Relaxed structures from a DFT study of CF adsorbed on bare W(110)

They can include metastable forms and reference structures, such as a clean host or a free molecule. Learned potentials proposed many of the starting structures, and made any amorphous part.

A slab (CFW64), relaxed in r2SCAN+rVV10 with the first 32 atoms held:
66
Lattice="10.9511 0 0 -3.6504 10.3248 0 0 0 24" pbc="T T F"
W 0.913 1.291 5
W 3.65 1.291 5
W 6.388 1.291 5
W 9.126 1.291 5
W 0 3.872 5
W 2.738 3.872 5
W 5.476 3.872 5
W 8.213 3.872 5
W -0.913 6.453 5
W 1.825 6.453 5
W 4.563 6.453 5
W 7.301 6.453 5
W -1.825 9.034 5
W 0.913 9.034 5
W 3.65 9.034 5
W 6.388 9.034 5
W 0 0 7.235
W 2.738 0 7.235
W 5.476 0 7.235
W 8.213 0 7.235
W -0.913 2.581 7.235
W 1.825 2.581 7.235
W 4.563 2.581 7.235
W 7.301 2.581 7.235
W -1.825 5.162 7.235
W 0.913 5.162 7.235
W 3.65 5.162 7.235
W 6.388 5.162 7.235
W -2.738 7.744 7.235
W 0 7.744 7.235
W 2.738 7.744 7.235
W 5.476 7.744 7.235
W -0.019 3.845 9.444
W 3.67 9.061 9.444
W 0.917 1.28 9.478
W 3.65 1.291 9.48
W 6.384 1.302 9.478
W 9.126 1.29 9.477
W 2.725 3.875 9.49
W 5.459 3.883 9.486
W 8.201 3.872 9.478
W -0.905 6.443 9.489
W 1.826 6.453 9.473
W 4.556 6.463 9.49
W 7.301 6.453 9.48
W -1.809 9.023 9.486
W 0.925 9.031 9.49
W 6.401 9.034 9.478
W 5.469 0.017 11.643
W -0.909 2.586 11.62
W 1.833 2.564 11.643
W 4.548 2.609 11.639
W 7.294 2.587 11.64
W 6.358 5.168 11.639
W 9.109 5.165 11.643
W -2.707 7.738 11.639
W 5.493 7.741 11.643
W -3.643 10.319 11.64
W -0.897 10.298 11.64
W 4.56 10.321 11.62
W 0.867 5.097 11.659
W 3.602 5.196 11.703
W 0.049 7.71 11.703
W 2.783 7.809 11.66
C 1.824 6.454 12.923
F 1.823 6.452 14.283

A slab (CFW64), relaxed in r2SCAN+rVV10 with the first 32 atoms held:
66
Lattice="10.9511 0 0 -3.6504 10.3248 0 0 0 24" pbc="T T F"
W 0.913 1.291 5
W 3.65 1.291 5
W 6.388 1.291 5
W 9.126 1.291 5
W 0 3.872 5
W 2.738 3.872 5
W 5.476 3.872 5
W 8.213 3.872 5
W -0.913 6.453 5
W 1.825 6.453 5
W 4.563 6.453 5
W 7.301 6.453 5
W -1.825 9.034 5
W 0.913 9.034 5
W 3.65 9.034 5
W 6.388 9.034 5
W 0 0 7.235
W 2.738 0 7.235
W 5.476 0 7.235
W 8.213 0 7.235
W -0.913 2.581 7.235
W 1.825 2.581 7.235
W 4.563 2.581 7.235
W 7.301 2.581 7.235
W -1.825 5.162 7.235
W 0.913 5.162 7.235
W 3.65 5.162 7.235
W 6.388 5.162 7.235
W -2.738 7.744 7.235
W 0 7.744 7.235
W 2.738 7.744 7.235
W 5.476 7.744 7.235
W 2.719 3.844 9.444
W 6.407 9.061 9.444
W 0.912 1.29 9.477
W 3.655 1.279 9.477
W 6.388 1.29 9.48
W 9.121 1.302 9.478
W -0.013 3.872 9.478
W 5.463 3.875 9.49
W 8.197 3.883 9.486
W 1.833 6.442 9.49
W -0.913 6.453 9.48
W 4.563 6.453 9.473
W 7.293 6.463 9.49
W -1.813 9.033 9.478
W 0.929 9.023 9.486
W 3.663 9.03 9.49
W 8.206 0.017 11.643
W 1.828 2.585 11.62
W 4.57 2.564 11.643
W 7.285 2.608 11.639
W 10.031 2.586 11.64
W 0.894 5.163 11.643
W 9.095 5.168 11.639
W -2.72 7.742 11.643
W 0.03 7.737 11.639
W -0.905 10.319 11.639
W 1.841 10.298 11.639
W 7.298 10.321 11.62
W 3.603 5.096 11.659
W 6.339 5.196 11.703
W 2.786 7.709 11.703
W 5.522 7.809 11.66
C 4.562 6.453 12.921
F 4.56 6.453 14.282

A slab (CFW64), relaxed in rev-vdW-DF2 with the first 32 atoms held:
66
Lattice="10.9873 0 0 -3.6624 10.3589 0 0 0 24.0792" pbc="T T F"
W 0.916 1.295 5.016
W 3.662 1.295 5.016
W 6.409 1.295 5.016
W 9.156 1.295 5.016
W 0 3.885 5.016
W 2.747 3.885 5.016
W 5.494 3.885 5.016
W 8.24 3.885 5.016
W -0.916 6.474 5.016
W 1.831 6.474 5.016
W 4.578 6.474 5.016
W 7.325 6.474 5.016
W -1.831 9.064 5.016
W 0.916 9.064 5.016
W 3.662 9.064 5.016
W 6.409 9.064 5.016
W 0 0 7.259
W 2.747 0 7.259
W 5.494 0 7.259
W 8.24 0 7.259
W -0.916 2.59 7.259
W 1.831 2.59 7.259
W 4.578 2.59 7.259
W 7.325 2.59 7.259
W -1.831 5.179 7.259
W 0.916 5.179 7.259
W 3.662 5.179 7.259
W 6.409 5.179 7.259
W -2.747 7.77 7.259
W 0 7.77 7.259
W 2.747 7.77 7.259
W 5.494 7.77 7.259
W 0.903 1.296 9.505
W 3.642 1.266 9.468
W 6.397 1.298 9.517
W 9.139 1.308 9.514
W 0 3.885 9.508
W 2.754 3.874 9.517
W 5.494 3.885 9.499
W 8.233 3.896 9.517
W -0.903 6.473 9.504
W 1.849 6.462 9.514
W 4.591 6.471 9.517
W 7.346 6.504 9.468
W -1.831 9.064 9.505
W 0.921 9.053 9.505
W 3.662 9.064 9.508
W 6.404 9.076 9.505
W 2.749 0.004 11.653
W 8.225 0.028 11.672
W 10.979 0.005 11.671
W 4.528 2.52 11.689
W 1.813 2.591 11.675
W 7.276 2.625 11.733
W 10.041 2.596 11.672
W 3.712 5.144 11.734
W -1.813 5.179 11.675
W 0.947 5.173 11.672
W 6.459 5.249 11.689
W 2.763 7.741 11.672
W 0.008 7.763 11.671
W 5.487 7.786 11.675
W 8.238 7.766 11.652
W 1.837 10.342 11.675
C 5.494 3.885 12.951
F 5.494 3.885 14.324

A slab (CFW64), relaxed in vdW-DF2 with the first 32 atoms held:
66
Lattice="11.2424 0 0 -3.7475 10.5994 0 0 0 24.6384" pbc="T T F"
W 0.937 1.325 5.133
W 3.747 1.325 5.133
W 6.558 1.325 5.133
W 9.369 1.325 5.133
W 0 3.975 5.133
W 2.811 3.975 5.133
W 5.622 3.975 5.133
W 8.431 3.975 5.133
W -0.937 6.625 5.133
W 1.873 6.625 5.133
W 4.684 6.625 5.133
W 7.495 6.625 5.133
W -1.874 9.274 5.133
W 0.937 9.274 5.133
W 3.747 9.274 5.133
W 6.558 9.274 5.133
W 0 0 7.427
W 2.811 0 7.427
W 5.622 0 7.427
W 8.431 0 7.427
W -0.937 2.65 7.427
W 1.873 2.65 7.427
W 4.684 2.65 7.427
W 7.495 2.65 7.427
W -1.874 5.299 7.427
W 0.937 5.299 7.427
W 3.747 5.299 7.427
W 6.558 5.299 7.427
W -2.811 7.95 7.427
W 0 7.95 7.427
W 2.811 7.95 7.427
W 5.622 7.95 7.427
W 0.924 1.325 9.729
W 3.726 1.294 9.691
W 6.543 1.329 9.743
W 9.351 1.338 9.738
W 0 3.975 9.733
W 2.82 3.962 9.743
W 5.622 3.975 9.725
W 8.423 3.988 9.743
W -0.924 6.624 9.729
W 1.891 6.612 9.738
W 4.699 6.62 9.743
W 7.517 6.655 9.691
W -1.874 9.274 9.73
W 0.942 9.263 9.729
W 3.747 9.274 9.733
W 6.553 9.287 9.729
W 2.814 0.004 11.928
W 8.414 0.029 11.947
W 11.234 0.006 11.947
W 1.859 2.649 11.949
W 10.273 2.657 11.947
W -1.859 5.301 11.949
W 0.97 5.293 11.947
W 0.008 7.943 11.947
W 2.828 7.92 11.947
W 8.429 7.945 11.927
W 5.618 7.964 11.949
W 1.877 10.586 11.949
W 4.633 2.578 11.978
W 7.462 2.673 12.004
W 3.781 5.276 12.005
W 6.609 5.371 11.978
C 5.622 3.975 13.233
F 5.622 3.975 14.641

A slab (CFW64), relaxed in RPBE with the first 32 atoms held:
66
Lattice="11.0749 0 0 -3.6916 10.4415 0 0 0 24.2712" pbc="T T F"
W 0.923 1.306 5.057
W 3.691 1.306 5.057
W 6.46 1.306 5.057
W 9.229 1.306 5.057
W 0 3.916 5.057
W 2.769 3.916 5.057
W 5.538 3.916 5.057
W 8.306 3.916 5.057
W -0.923 6.526 5.057
W 1.846 6.526 5.057
W 4.615 6.526 5.057
W 7.383 6.526 5.057
W -1.846 9.136 5.057
W 0.923 9.136 5.057
W 3.691 9.136 5.057
W 6.46 9.136 5.057
W 0 0 7.317
W 2.769 0 7.317
W 5.538 0 7.317
W 8.306 0 7.317
W -0.923 2.61 7.317
W 1.846 2.61 7.317
W 4.615 2.61 7.317
W 7.384 2.61 7.317
W -1.846 5.22 7.317
W 0.923 5.22 7.317
W 3.691 5.22 7.317
W 6.46 5.22 7.317
W -2.769 7.831 7.317
W 0 7.831 7.317
W 2.769 7.831 7.317
W 5.538 7.831 7.317
W 3.671 1.276 9.547
W 7.404 6.555 9.547
W 0.91 1.305 9.584
W 6.447 1.309 9.597
W 9.211 1.318 9.593
W 0 3.916 9.587
W 2.777 3.904 9.597
W 5.538 3.916 9.579
W 8.298 3.928 9.597
W -0.91 6.525 9.583
W 1.864 6.513 9.593
W 4.628 6.522 9.597
W -1.846 9.136 9.583
W 0.928 9.125 9.584
W 3.691 9.136 9.587
W 6.455 9.149 9.584
W 2.772 0.004 11.745
W 8.303 7.827 11.743
W 8.289 0.029 11.764
W 11.067 0.006 11.763
W 4.567 2.544 11.789
W 1.828 2.611 11.767
W 7.334 2.645 11.829
W 10.12 2.617 11.764
W -1.828 5.22 11.767
W 0.955 5.214 11.764
W 3.741 5.185 11.83
W 6.508 5.287 11.789
W 0.008 7.825 11.763
W 2.786 7.802 11.764
W 5.531 7.848 11.767
W 1.852 10.425 11.767
C 5.538 3.916 13.058
F 5.538 3.916 14.442
